Relaxed point defects in Ti2PtN (Cmcm)

Each is one defect in a periodic cell, named by the atoms that it adds and removes. Nearby atoms may have rearranged, and its site needn't be the most stable one. Unless it was free, the lattice is the bulk crystal's, which may come from another functional.

O in place of one N atom (N15OPt16Ti32), relaxed in r2SCAN:
64
Lattice="-1.4518 -8.1269 4.2817 -4.3553 8.1269 4.2817 -5.807 0 -8.5635" pbc="T T T"
N -7.26 -3.249 -5.352
Ti -5.808 -1.773 -5.352
Ti -7.259 3.459 -5.385
N -8.71 4.878 -5.35
Pt -7.258 0.828 -5.34
Ti -7.257 -6.358 -3.211
N -5.807 -4.878 -3.212
Ti -7.256 -3.455 -3.212
Ti -4.358 -3.454 -3.21
Pt -7.26 -0.821 -3.212
Pt -4.355 -0.815 -3.211
Ti -8.74 1.74 -3.211
Ti -5.777 1.739 -3.212
O -7.258 3.25 -3.212
Ti -8.716 4.699 -3.211
Pt -8.715 7.312 -3.211
Pt -5.802 -7.313 -1.071
Ti -5.809 -4.67 -1.07
N -4.355 -3.25 -1.069
N -7.26 -3.249 -1.069
Ti -8.712 -1.77 -1.071
Ti -5.805 -1.773 -1.07
Ti -2.905 -1.771 -1.068
Pt -10.165 0.813 -1.071
Pt -7.257 0.828 -1.082
Pt -4.35 0.814 -1.071
Ti -10.161 3.457 -1.071
Ti -4.357 3.458 -1.071
N -8.709 4.877 -1.072
N -5.808 4.879 -1.072
Ti -7.26 6.358 -1.069
Ti -7.259 3.459 -1.039
Ti -4.348 -6.359 1.07
N -5.817 -4.886 1.07
N -2.903 -4.875 1.07
Ti -4.364 -3.464 1.071
Ti -1.443 -3.463 1.071
Ti -7.252 -3.428 1.07
Pt -7.257 -0.811 1.064
Pt -4.355 -0.816 1.071
Pt -1.454 -0.813 1.077
Ti -8.712 1.77 1.069
Ti -5.804 1.77 1.07
Ti -2.905 1.768 1.071
N -4.355 3.25 1.07
N -7.259 3.252 1.069
Ti -5.804 4.674 1.072
Pt -5.808 7.313 1.071
Pt -2.902 -7.311 3.214
Ti -2.904 -4.67 3.214
N -4.355 -3.25 3.211
Ti -5.806 -1.773 3.211
Ti -2.905 -1.772 3.209
Pt -7.257 0.816 3.208
Pt -4.358 0.814 3.211
Ti -7.259 3.458 3.209
Ti -4.355 3.458 3.211
N -5.808 4.879 3.213
Ti -4.356 6.354 3.212
N -2.903 -4.876 5.353
Ti -4.357 -3.454 5.352
Pt -4.358 -0.815 5.352
Ti -5.812 1.768 5.352
N -4.345 3.241 5.352

Cl in place of one N atom (ClN15Pt16Ti32), relaxed in r2SCAN:
64
Lattice="-1.4518 -8.1269 4.2817 -4.3553 8.1269 4.2817 -5.807 0 -8.5635" pbc="T T T"
Ti -7.254 3.511 -5.499
N -7.256 -3.24 -5.356
Pt -7.255 0.82 -5.363
N -8.715 4.899 -5.361
Ti -5.809 -1.759 -5.338
Ti -7.251 -6.347 -3.206
N -5.806 -4.869 -3.21
Ti -7.243 -3.439 -3.226
Ti -4.366 -3.44 -3.194
Pt -7.256 -0.817 -3.216
Pt -4.286 -0.818 -3.203
Ti -8.886 1.515 -3.208
Ti -5.622 1.512 -3.211
Cl -7.253 3.118 -3.215
Ti -8.8 4.789 -3.209
Pt -5.758 -7.318 -1.082
Ti -5.802 -4.663 -1.067
N -7.247 -3.221 -1.08
N -4.351 -3.247 -1.063
Ti -5.789 -1.758 -1.083
Ti -8.713 -1.741 -1.09
Pt -10.204 0.808 -1.056
Pt -7.252 0.822 -1.066
Ti -10.162 3.463 -1.071
Ti -4.35 3.46 -1.07
N -8.714 4.897 -1.059
N -5.796 4.895 -1.059
Ti -7.251 6.371 -1.066
Ti -2.897 -1.773 -1.047
Pt -4.307 0.807 -1.047
Ti -7.256 3.503 -0.922
Ti -4.311 -6.345 1.073
N -5.803 -4.902 1.072
N -2.898 -4.858 1.074
Ti -4.359 -3.461 1.073
Ti -1.44 -3.458 1.075
Ti -7.161 -3.333 1.069
Pt -10.157 -0.793 1.072
Pt -7.257 -0.78 1.07
Pt -4.356 -0.824 1.072
Pt -1.446 -0.813 1.073
Ti -8.71 1.783 1.069
Ti -5.797 1.784 1.07
Ti -2.905 1.778 1.075
N -7.256 3.268 1.116
N -4.349 3.263 1.072
Ti -5.791 4.691 1.088
Pt -2.901 -7.298 3.224
Ti -2.899 -4.657 3.211
N -4.351 -3.247 3.207
Ti -5.797 -1.771 3.209
Ti -2.905 -1.76 3.209
Pt -7.251 0.829 3.212
Pt -4.391 0.808 3.191
Ti -7.256 3.466 3.215
Ti -4.352 3.46 3.213
N -5.805 4.878 3.219
Ti -4.365 6.356 3.216
N -2.897 -4.865 5.309
Ti -4.359 -3.441 5.337
Pt -4.419 -0.816 5.347
Pt -7.257 -0.804 5.361
Ti -5.842 1.782 5.355
N -4.353 3.225 5.353

Si in place of one N atom (N15Pt16SiTi32), relaxed in r2SCAN:
64
Lattice="-1.4518 -8.1269 4.2817 -4.3553 8.1269 4.2817 -5.807 0 -8.5635" pbc="T T T"
Ti -7.255 3.561 -5.505
N -7.252 -3.231 -5.357
N -8.721 4.911 -5.363
Ti -5.795 -1.748 -5.334
Pt -7.251 0.909 -5.281
Ti -7.256 -6.337 -3.192
N -5.808 -4.869 -3.21
Ti -7.24 -3.428 -3.234
Ti -4.371 -3.441 -3.187
Pt -7.255 -0.838 -3.215
Pt -4.217 -0.844 -3.204
Ti -9.056 1.454 -3.205
Ti -5.449 1.454 -3.208
Si -7.251 2.871 -3.22
Ti -8.772 4.683 -3.21
Pt -8.707 7.304 -3.208
Pt -5.715 -7.326 -1.099
Ti -5.808 -4.665 -1.063
N -7.243 -3.209 -1.085
N -4.353 -3.241 -1.06
Ti -8.718 -1.726 -1.086
Ti -5.791 -1.749 -1.088
Pt -7.252 0.899 -1.14
Ti -10.158 3.462 -1.074
Ti -4.354 3.459 -1.078
N -8.716 4.905 -1.056
N -5.793 4.9 -1.061
Ti -7.242 6.37 -1.104
Ti -2.887 -1.768 -1.031
Pt -10.249 0.8 -1.037
Pt -4.264 0.805 -1.033
Pt -1.449 0.827 -1.043
Ti -7.257 3.542 -0.922
Pt -7.251 -0.76 1.006
Ti -4.261 -6.33 1.072
N -5.754 -4.894 1.069
N -2.896 -4.827 1.075
Ti -7.191 -3.424 1.063
Ti -4.346 -3.442 1.072
Ti -1.453 -3.423 1.082
Pt -4.352 -0.822 1.071
Pt -1.447 -0.761 1.139
Ti -8.706 1.781 1.054
Ti -5.801 1.796 1.054
Ti -2.902 1.789 1.092
N -7.257 3.277 1.125
N -4.349 3.27 1.072
Ti -5.79 4.699 1.094
Ti -2.899 -4.642 3.215
N -4.356 -3.238 3.204
Ti -5.815 -1.77 3.177
Ti -2.909 -1.741 3.224
Pt -7.251 0.824 3.191
Pt -4.436 0.805 3.179
Ti -7.256 3.476 3.213
Ti -4.348 3.459 3.221
N -5.802 4.882 3.226
Ti -4.368 6.356 3.246
N -2.896 -4.856 5.298
Ti -4.361 -3.435 5.328
Pt -4.489 -0.839 5.348
Pt -7.255 -0.802 5.358
Ti -5.892 1.801 5.356
N -4.406 3.235 5.358

C in place of one N atom (CN15Pt16Ti32), relaxed in r2SCAN:
64
Lattice="-1.4518 -8.1269 4.2817 -4.3553 8.1269 4.2817 -5.807 0 -8.5635" pbc="T T T"
N -7.258 -3.247 -5.352
Pt -7.257 0.808 -5.361
Ti -7.259 3.458 -5.355
N -8.711 4.881 -5.357
Ti -5.807 -1.767 -5.347
Ti -7.259 -6.355 -3.214
N -5.807 -4.879 -3.211
Ti -7.258 -3.456 -3.214
Ti -4.356 -3.457 -3.208
Pt -7.261 -0.813 -3.213
Pt -4.348 -0.816 -3.21
Ti -8.722 1.75 -3.211
Ti -5.795 1.749 -3.212
C -7.259 3.237 -3.212
Ti -8.723 4.672 -3.211
Pt -8.71 7.314 -3.211
Pt -5.803 -7.311 -1.073
Ti -5.808 -4.67 -1.068
N -7.258 -3.246 -1.075
N -4.356 -3.247 -1.07
Ti -8.711 -1.769 -1.074
Ti -5.807 -1.767 -1.075
Ti -2.903 -1.77 -1.068
Pt -10.163 0.816 -1.068
Pt -7.257 0.808 -1.064
Pt -4.352 0.816 -1.066
Ti -10.161 3.457 -1.073
Ti -7.259 3.457 -1.068
Ti -4.356 3.457 -1.073
N -8.711 4.881 -1.066
N -5.806 4.879 -1.065
Ti -7.258 6.356 -1.071
Ti -4.352 -6.353 1.07
N -5.798 -4.877 1.07
N -2.903 -4.878 1.071
Ti -7.246 -3.456 1.07
Ti -4.35 -3.451 1.071
Ti -1.457 -3.452 1.071
Pt -7.263 -0.814 1.074
Pt -4.359 -0.817 1.07
Pt -1.452 -0.818 1.067
Ti -8.71 1.771 1.073
Ti -5.807 1.772 1.073
Ti -2.903 1.772 1.068
N -7.259 3.249 1.079
N -4.355 3.249 1.07
Ti -5.806 4.67 1.073
Pt -5.81 7.311 1.072
Pt -2.902 -7.31 3.211
Ti -2.904 -4.668 3.209
N -4.355 -3.247 3.211
Ti -5.808 -1.769 3.213
Ti -2.904 -1.768 3.213
Pt -7.257 0.816 3.214
Pt -4.356 0.816 3.207
Ti -7.259 3.458 3.214
Ti -4.354 3.457 3.214
N -5.807 4.878 3.211
Ti -4.357 6.358 3.21
N -2.903 -4.878 5.344
Ti -4.355 -3.457 5.349
Pt -4.365 -0.815 5.351
Ti -5.81 1.773 5.352
N -4.364 3.249 5.352

P in place of one N atom (N15PPt16Ti32), relaxed in r2SCAN:
64
Lattice="-1.4518 -8.1269 4.2817 -4.3553 8.1269 4.2817 -5.807 0 -8.5635" pbc="T T T"
Ti -7.259 3.528 -5.488
N -7.258 -3.238 -5.357
Pt -7.258 0.831 -5.353
N -8.722 4.902 -5.367
Ti -5.805 -1.756 -5.337
Ti -7.257 -6.346 -3.204
N -5.81 -4.871 -3.211
Ti -7.248 -3.439 -3.231
Ti -4.371 -3.441 -3.192
Pt -7.26 -0.824 -3.216
Pt -4.269 -0.826 -3.206
Ti -8.933 1.521 -3.211
Ti -5.583 1.519 -3.213
P -7.257 3.035 -3.214
Ti -8.797 4.714 -3.211
Pt -5.755 -7.321 -1.09
Ti -5.805 -4.666 -1.07
N -7.248 -3.219 -1.086
N -4.355 -3.244 -1.063
Ti -5.795 -1.756 -1.086
Ti -8.719 -1.74 -1.09
Pt -10.214 0.806 -1.05
Pt -7.257 0.83 -1.076
Ti -10.166 3.46 -1.07
Ti -4.352 3.458 -1.072
N -8.72 4.901 -1.056
N -5.797 4.896 -1.056
Ti -7.251 6.37 -1.083
Ti -2.896 -1.77 -1.045
Pt -4.305 0.808 -1.045
Ti -7.261 3.52 -0.936
Ti -4.301 -6.343 1.071
N -5.768 -4.897 1.069
N -2.902 -4.855 1.072
Ti -7.172 -3.406 1.066
Ti -4.345 -3.447 1.071
Ti -1.461 -3.442 1.075
Pt -10.158 -0.811 1.07
Pt -7.263 -0.789 1.053
Pt -4.36 -0.822 1.07
Pt -1.45 -0.802 1.087
Ti -8.711 1.782 1.065
Ti -5.804 1.787 1.064
Ti -2.907 1.781 1.076
N -7.26 3.267 1.121
N -4.353 3.263 1.07
Ti -5.796 4.691 1.09
Pt -5.808 7.32 1.076
Pt -2.904 -7.302 3.226
Ti -2.903 -4.654 3.211
N -4.356 -3.244 3.205
Ti -5.809 -1.769 3.195
Ti -2.91 -1.755 3.217
Pt -7.255 0.824 3.203
Pt -4.404 0.808 3.185
Ti -7.261 3.468 3.213
Ti -4.356 3.458 3.212
N -5.808 4.878 3.219
Ti -4.369 6.357 3.226
N -2.901 -4.866 5.301
Ti -4.361 -3.44 5.332
Pt -4.444 -0.824 5.347
Ti -5.86 1.784 5.354
N -4.397 3.23 5.354

S in place of one N atom (N15Pt16STi32), relaxed in r2SCAN:
64
Lattice="-1.4518 -8.1269 4.2817 -4.3553 8.1269 4.2817 -5.807 0 -8.5635" pbc="T T T"
Ti -7.258 3.514 -5.483
N -7.26 -3.24 -5.356
Pt -7.259 0.813 -5.368
N -8.721 4.898 -5.365
Ti -5.809 -1.759 -5.34
Ti -7.256 -6.349 -3.207
N -5.809 -4.871 -3.211
Ti -7.249 -3.442 -3.227
Ti -4.368 -3.442 -3.195
Pt -7.26 -0.818 -3.216
Pt -4.292 -0.82 -3.206
Ti -8.887 1.545 -3.21
Ti -5.629 1.543 -3.213
S -7.257 3.098 -3.214
Ti -8.802 4.74 -3.211
Pt -5.766 -7.319 -1.085
Ti -5.803 -4.666 -1.072
N -7.249 -3.223 -1.083
N -4.354 -3.246 -1.065
Ti -5.795 -1.759 -1.083
Ti -2.9 -1.771 -1.051
Ti -8.717 -1.744 -1.09
Pt -10.204 0.808 -1.055
Pt -7.256 0.813 -1.062
Ti -10.168 3.461 -1.068
Ti -4.35 3.458 -1.069
N -8.72 4.897 -1.058
N -5.798 4.894 -1.058
Ti -7.254 6.369 -1.071
Pt -4.315 0.808 -1.05
Ti -7.261 3.507 -0.941
Ti -4.314 -6.348 1.071
N -5.781 -4.898 1.07
N -2.902 -4.862 1.072
Ti -4.35 -3.454 1.071
Ti -1.457 -3.451 1.073
Ti -7.167 -3.383 1.068
Pt -10.159 -0.805 1.07
Pt -7.264 -0.794 1.069
Pt -4.361 -0.821 1.07
Pt -1.45 -0.812 1.072
Ti -8.712 1.781 1.067
Ti -5.803 1.782 1.067
Ti -2.907 1.777 1.074
N -7.259 3.263 1.114
N -4.353 3.261 1.07
Ti -5.797 4.688 1.087
Pt -5.808 7.32 1.076
Pt -2.904 -7.301 3.221
Ti -2.903 -4.658 3.211
N -4.355 -3.246 3.206
Ti -5.804 -1.77 3.204
Ti -2.909 -1.76 3.211
Pt -7.255 0.825 3.208
Pt -4.392 0.809 3.19
Ti -7.26 3.465 3.212
Ti -4.359 3.458 3.209
N -5.809 4.878 3.217
Ti -4.367 6.357 3.218
N -2.902 -4.869 5.308
Ti -4.361 -3.442 5.336
Pt -4.421 -0.818 5.347
Ti -5.847 1.779 5.353
N -4.383 3.229 5.352

B in place of one N atom (BN15Pt16Ti32), relaxed in r2SCAN:
64
Lattice="-1.4518 -8.1269 4.2817 -4.3553 8.1269 4.2817 -5.807 0 -8.5635" pbc="T T T"
N -7.254 -3.244 -5.352
Pt -7.254 0.817 -5.357
Ti -7.255 3.47 -5.385
N -8.708 4.889 -5.362
Ti -5.802 -1.761 -5.338
Ti -7.255 -6.35 -3.215
N -5.804 -4.878 -3.21
Ti -7.25 -3.451 -3.219
Ti -4.357 -3.454 -3.201
Pt -7.258 -0.813 -3.213
Pt -4.321 -0.814 -3.207
Ti -8.775 1.69 -3.21
Ti -5.735 1.688 -3.211
B -7.254 3.199 -3.211
Ti -8.743 4.684 -3.21
Pt -5.79 -7.309 -1.076
Ti -5.807 -4.668 -1.062
N -7.253 -3.238 -1.08
N -4.352 -3.244 -1.067
Ti -8.709 -1.761 -1.078
Ti -5.8 -1.761 -1.082
Ti -2.896 -1.767 -1.061
Pt -10.169 0.817 -1.062
Pt -7.254 0.817 -1.069
Pt -4.341 0.818 -1.058
Ti -10.154 3.46 -1.075
Ti -4.354 3.459 -1.076
N -8.708 4.888 -1.058
N -5.801 4.885 -1.058
Ti -7.251 6.36 -1.075
Ti -7.255 3.468 -1.035
Ti -4.333 -6.346 1.072
N -5.786 -4.88 1.071
N -2.899 -4.87 1.073
Ti -7.218 -3.442 1.07
Ti -4.344 -3.444 1.072
Ti -1.455 -3.443 1.074
Pt -10.155 -0.809 1.072
Pt -7.261 -0.803 1.068
Pt -4.357 -0.817 1.071
Pt -1.445 -0.811 1.076
Ti -8.707 1.774 1.077
Ti -5.802 1.779 1.077
Ti -2.901 1.776 1.066
N -7.256 3.257 1.092
N -4.35 3.253 1.072
Ti -5.798 4.675 1.081
Pt -5.806 7.314 1.075
Pt -2.899 -7.307 3.217
Ti -2.9 -4.661 3.21
N -4.353 -3.243 3.211
Ti -5.806 -1.766 3.211
Ti -2.902 -1.761 3.218
Pt -7.253 0.819 3.214
Pt -4.361 0.818 3.201
Ti -7.256 3.464 3.217
Ti -4.347 3.459 3.22
N -5.802 4.88 3.215
Ti -4.356 6.361 3.214
N -2.899 -4.871 5.333
Ti -4.354 -3.452 5.345
Pt -4.381 -0.813 5.35
Ti -5.821 1.779 5.355
N -4.369 3.247 5.354

F in place of one N atom (FN15Pt16Ti32), relaxed in r2SCAN:
64
Lattice="-1.4518 -8.1269 4.2817 -4.3553 8.1269 4.2817 -5.807 0 -8.5635" pbc="T T T"
Ti -7.255 3.466 -5.464
N -7.256 -3.249 -5.353
Ti -5.808 -1.773 -5.34
Pt -7.254 0.858 -5.325
N -8.701 4.877 -5.348
Ti -7.251 -6.355 -3.212
N -5.805 -4.875 -3.21
Ti -7.244 -3.448 -3.218
Ti -4.363 -3.448 -3.201
Pt -7.255 -0.825 -3.215
Pt -4.321 -0.813 -3.205
Ti -8.823 1.596 -3.211
Ti -5.687 1.596 -3.21
F -7.253 3.284 -3.216
Ti -8.752 4.812 -3.21
Pt -5.776 -7.318 -1.074
Ti -5.812 -4.667 -1.059
N -4.35 -3.253 -1.065
N -7.26 -3.247 -1.068
Ti -8.71 -1.759 -1.087
Ti -5.793 -1.77 -1.082
Ti -2.9 -1.775 -1.055
Pt -10.188 0.809 -1.064
Pt -4.325 0.807 -1.055
Pt -1.449 0.819 -1.058
Pt -7.256 0.86 -1.103
Ti -10.15 3.458 -1.078
Ti -4.361 3.459 -1.078
N -8.699 4.876 -1.072
N -5.809 4.879 -1.074
Ti -7.254 6.361 -1.062
Ti -7.254 3.462 -0.956
Ti -4.324 -6.354 1.073
N -5.857 -4.906 1.072
N -2.899 -4.86 1.074
Ti -4.385 -3.477 1.072
Ti -1.413 -3.474 1.075
Ti -7.207 -3.31 1.068
Pt -10.165 -0.793 1.072
Pt -7.25 -0.774 1.05
Pt -4.353 -0.828 1.072
Pt -1.45 -0.808 1.093
Ti -8.711 1.775 1.074
Ti -5.795 1.775 1.074
Ti -2.906 1.77 1.07
N -7.255 3.265 1.091
N -4.349 3.255 1.072
Ti -5.792 4.682 1.081
Ti -2.899 -4.664 3.212
N -4.351 -3.252 3.209
Ti -5.797 -1.777 3.216
Ti -2.903 -1.769 3.209
Pt -7.253 0.82 3.21
Pt -4.377 0.807 3.198
Ti -7.254 3.46 3.215
Ti -4.343 3.459 3.221
N -5.805 4.877 3.219
Ti -4.36 6.35 3.211
N -2.899 -4.866 5.335
Ti -4.36 -3.448 5.345
Pt -4.383 -0.812 5.348
Pt -7.256 -0.809 5.359
Ti -5.829 1.773 5.354
N -4.299 3.221 5.353

Se in place of one N atom (N15Pt16SeTi32), relaxed in r2SCAN:
64
Lattice="-1.4518 -8.1269 4.2817 -4.3553 8.1269 4.2817 -5.807 0 -8.5635" pbc="T T T"
Ti -7.258 3.545 -5.534
N -7.26 -3.235 -5.358
Pt -7.259 0.819 -5.369
N -8.724 4.905 -5.367
Ti -5.809 -1.753 -5.332
Ti -7.256 -6.344 -3.201
N -5.812 -4.869 -3.211
Ti -7.245 -3.435 -3.235
Ti -4.376 -3.438 -3.188
Pt -7.26 -0.819 -3.218
Pt -4.238 -0.838 -3.204
Ti -8.974 1.426 -3.208
Ti -5.543 1.42 -3.212
Se -7.254 3.009 -3.216
Ti -8.823 4.78 -3.21
Pt -5.741 -7.325 -1.09
Ti -5.805 -4.662 -1.067
N -7.247 -3.211 -1.087
N -4.353 -3.245 -1.061
Ti -5.789 -1.753 -1.093
Ti -8.721 -1.732 -1.1
Pt -7.257 0.821 -1.064
Ti -10.168 3.464 -1.073
Ti -4.352 3.459 -1.075
N -8.721 4.904 -1.056
N -5.796 4.898 -1.057
Ti -7.25 6.372 -1.079
Ti -2.896 -1.774 -1.037
Pt -10.23 0.802 -1.05
Pt -4.292 0.802 -1.042
Ti -7.261 3.532 -0.89
Ti -4.295 -6.335 1.072
N -5.783 -4.904 1.07
N -2.902 -4.845 1.073
Ti -4.354 -3.452 1.071
Ti -1.451 -3.446 1.076
Ti -7.146 -3.338 1.064
Pt -10.158 -0.798 1.07
Pt -7.263 -0.779 1.063
Pt -4.362 -0.825 1.07
Pt -1.449 -0.809 1.077
Ti -8.713 1.789 1.064
Ti -5.802 1.791 1.064
Ti -2.909 1.783 1.077
N -7.26 3.272 1.137
N -4.352 3.266 1.07
Ti -5.792 4.696 1.094
Pt -5.809 7.323 1.078
Pt -2.905 -7.296 3.227
Ti -2.902 -4.651 3.208
N -4.355 -3.245 3.203
Ti -5.804 -1.771 3.195
Ti -2.911 -1.753 3.214
Pt -7.253 0.831 3.206
Pt -4.413 0.803 3.182
Ti -7.261 3.47 3.216
Ti -4.357 3.46 3.215
N -5.809 4.877 3.22
Ti -4.375 6.354 3.227
N -2.9 -4.864 5.285
Ti -4.363 -3.438 5.327
Pt -4.475 -0.834 5.346
Ti -5.866 1.792 5.354
N -4.382 3.223 5.353
